Relaxed structures: Fm-3m Rb2TeCl6(110) on R-3m CdCN2(01-12)

1 cell of Rb2TeCl6(110) on 4 of CdCN2(01-12), with [1-10] along [2-1-10]; the film is strained by +4.0% and −1.5% in the plane and −0.7% along its normal. The learned potential PET-MAD placed the film on the substrate, for up to three pairs of terminations. DFT then relaxed up to 6 Å on each side of the interface, with the rest of the substrate held and the rest of the film rigid, and the same atoms of each slab alone.

The interface (28 C, 28 Cd, 36 Cl, 56 N, 12 Rb and 6 Te atoms), relaxed in r2SCAN+rVV10:
166
Lattice="7.0657 0 0 0 10.5452 0 0 0 56" pbc="T T F"
N 1.77 1.879 7.584
N 5.303 1.879 7.584
N 1.77 7.151 7.584
N 5.303 7.151 7.584
C 1.769 0.704 7.897
C 5.302 0.704 7.897
C 1.769 5.977 7.897
C 5.302 5.977 7.897
Cd 0.003 3.27 7.983
Cd 3.536 3.27 7.983
Cd 0.003 8.543 7.983
Cd 3.536 8.543 7.983
N 1.769 4.783 8.234
N 5.302 4.783 8.234
N 1.769 10.055 8.234
N 5.302 10.055 8.234
N 3.532 3.132 10.336
N 7.064 3.132 10.336
N 3.532 8.405 10.336
N 7.064 8.405 10.336
C 0 1.978 10.743
C 3.533 1.978 10.743
Cd 1.765 4.621 10.672
Cd 5.298 4.621 10.672
C 0 7.251 10.743
C 3.533 7.251 10.743
Cd 1.765 9.894 10.672
Cd 5.298 9.894 10.672
N 0.001 0.822 11.151
N 3.534 0.822 11.151
N 0.001 6.094 11.151
N 3.534 6.094 11.151
N 1.766 4.309 13.033
N 5.299 4.309 13.033
N 1.766 9.581 13.033
N 5.299 9.581 13.033
Cd 0 0.538 13.509
Cd 3.533 0.538 13.509
C 1.766 3.175 13.509
C 5.299 3.175 13.509
Cd 0 5.811 13.509
Cd 3.533 5.811 13.509
C 1.766 8.447 13.509
C 5.299 8.447 13.509
N 1.766 2.04 13.985
N 5.299 2.04 13.985
N 1.766 7.313 13.985
N 5.299 7.313 13.985
N 0 0.22 15.855
N 3.533 0.22 15.855
N 0 5.492 15.855
N 3.533 5.492 15.855
Cd 1.766 1.722 16.33
Cd 5.299 1.722 16.33
C 0 4.358 16.33
C 3.533 4.358 16.33
Cd 1.766 6.994 16.33
Cd 5.299 6.994 16.33
C 0 9.631 16.33
C 3.533 9.631 16.33
N 0 3.224 16.806
N 3.533 3.224 16.806
N 0 8.496 16.806
N 3.533 8.496 16.806
N 1.766 1.403 18.676
N 5.299 1.403 18.676
N 1.766 6.676 18.676
N 5.299 6.676 18.676
C 1.766 0.269 19.152
C 5.299 0.269 19.152
Cd 0 2.905 19.152
Cd 3.533 2.905 19.152
C 1.766 5.542 19.152
C 5.299 5.542 19.152
Cd 0 8.178 19.152
Cd 3.533 8.178 19.152
N 1.766 4.407 19.628
N 5.299 4.407 19.628
N 1.766 9.68 19.628
N 5.299 9.68 19.628
N 0.001 2.626 21.521
N 3.531 2.626 21.521
N 0.002 7.875 21.479
N 3.53 7.875 21.479
C 3.545 1.474 21.95
C 7.053 1.474 21.95
C 3.54 6.736 21.932
C 7.058 6.736 21.932
Cd 1.766 4.105 22.002
Cd 5.299 4.091 21.998
Cd 1.766 9.379 21.969
Cd 5.299 9.351 21.978
N 3.556 0.326 22.378
N 7.041 0.326 22.378
N 3.55 5.597 22.391
N 7.048 5.597 22.391
N 1.766 9.144 24.29
N 5.298 9.056 24.321
N 1.766 3.93 24.433
N 5.299 3.889 24.459
Cd 0.001 0.119 24.712
Cd 3.531 0.118 24.712
Cd 0.002 5.439 24.711
Cd 3.53 5.439 24.71
C 1.766 7.981 24.715
C 1.766 2.729 24.763
C 5.298 7.929 24.822
C 5.299 2.71 24.852
N 1.766 1.555 25.071
N 1.766 6.835 25.135
N 5.298 1.553 25.246
N 5.299 6.81 25.337
Cl 3.672 9.603 27.217
Cl 6.922 9.604 27.217
Rb 5.297 1.641 28.678
Rb 5.296 7.086 28.689
Cl 1.765 1.682 28.916
Te 1.764 9.672 28.933
Cl 1.762 7.125 29.003
Cl 3.522 4.399 30.466
Cl 7.063 4.394 30.463
Cl 3.55 9.7 30.694
Cl 7.043 9.703 30.693
Cl 5.29 1.86 32.334
Te 5.294 4.412 32.296
Cl 5.297 6.969 32.311
Rb 1.76 1.805 32.362
Rb 1.762 7.038 32.393
Cl 0.015 4.415 34.113
Cl 3.508 4.422 34.112
Cl 3.547 9.687 34.08
Cl 7.041 9.694 34.08
Cl 1.767 1.72 35.877
Rb 5.293 1.785 35.877
Cl 1.756 7.118 35.878
Rb 5.295 7.053 35.878
Te 1.761 9.691 35.877
Cl 0.015 4.415 37.642
Cl 3.508 4.421 37.642
Cl 3.548 9.688 37.674
Cl 7.041 9.694 37.674
Rb 1.762 1.78 39.44
Cl 5.289 1.845 39.44
Te 5.294 4.418 39.439
Cl 5.3 6.992 39.438
Rb 1.761 7.057 39.439
Cl 0.015 4.415 41.236
Cl 3.508 4.422 41.236
Cl 3.547 9.687 41.204
Cl 7.041 9.694 41.204
Cl 1.768 1.706 42.951
Rb 5.294 1.827 42.997
Rb 5.295 7.007 42.995
Cl 1.753 7.133 42.951
Te 1.762 9.694 43.004
Cl 3.526 4.423 44.721
Cl 7.061 4.413 44.722
Cl 3.523 9.689 44.858
Cl 7.06 9.698 44.851
Rb 1.763 2.021 46.342
Rb 1.76 6.821 46.332
Cl 5.286 1.858 46.508
Cl 5.3 6.982 46.504
Te 5.295 4.421 46.618
Cl 0.086 4.417 48.294
Cl 3.439 4.426 48.296

The strained slab of Fm-3m Rb2TeCl6(110) alone (36 Cl, 12 Rb and 6 Te atoms), relaxed in r2SCAN+rVV10:
54
Lattice="7.0657 0 0 0 10.5452 0 0 0 34.56" pbc="T T F"
Cl 3.617 9.712 6.641
Cl 6.967 9.721 6.644
Te 1.76 9.715 8.318
Cl 1.765 1.728 8.436
Cl 1.751 7.154 8.428
Rb 5.292 1.569 8.607
Rb 5.293 7.313 8.598
Cl 3.521 4.449 10.089
Cl 7.051 4.438 10.078
Cl 3.527 9.705 10.214
Cl 7.059 9.715 10.216
Rb 1.758 1.753 11.944
Te 5.291 4.443 11.933
Rb 1.759 7.122 11.941
Cl 5.281 1.882 11.987
Cl 5.297 7 11.988
Cl 0.011 4.436 13.735
Cl 3.504 4.442 13.735
Cl 3.544 9.708 13.702
Cl 7.037 9.715 13.702
Cl 1.763 1.74 15.499
Rb 5.29 1.805 15.499
Cl 1.752 7.139 15.501
Rb 5.291 7.073 15.5
Te 1.758 9.712 15.499
Cl 0.011 4.435 17.264
Cl 3.504 4.442 17.264
Cl 3.544 9.709 17.297
Cl 7.037 9.715 17.296
Rb 1.758 1.801 19.062
Cl 5.285 1.866 19.062
Te 5.291 4.439 19.061
Cl 5.296 7.013 19.061
Rb 1.757 7.078 19.061
Cl 3.544 9.708 20.826
Cl 7.037 9.715 20.826
Cl 0.011 4.436 20.858
Cl 3.504 4.442 20.858
Cl 1.764 1.727 22.573
Rb 5.291 1.848 22.619
Rb 5.292 7.028 22.617
Cl 1.749 7.154 22.573
Te 1.758 9.715 22.626
Cl 3.522 4.443 24.344
Cl 7.058 4.434 24.344
Cl 3.519 9.71 24.48
Cl 7.056 9.719 24.474
Rb 1.759 2.041 25.964
Rb 1.756 6.841 25.954
Cl 5.282 1.879 26.13
Cl 5.296 7.002 26.126
Te 5.291 4.442 26.24
Cl 0.082 4.438 27.916
Cl 3.435 4.447 27.919
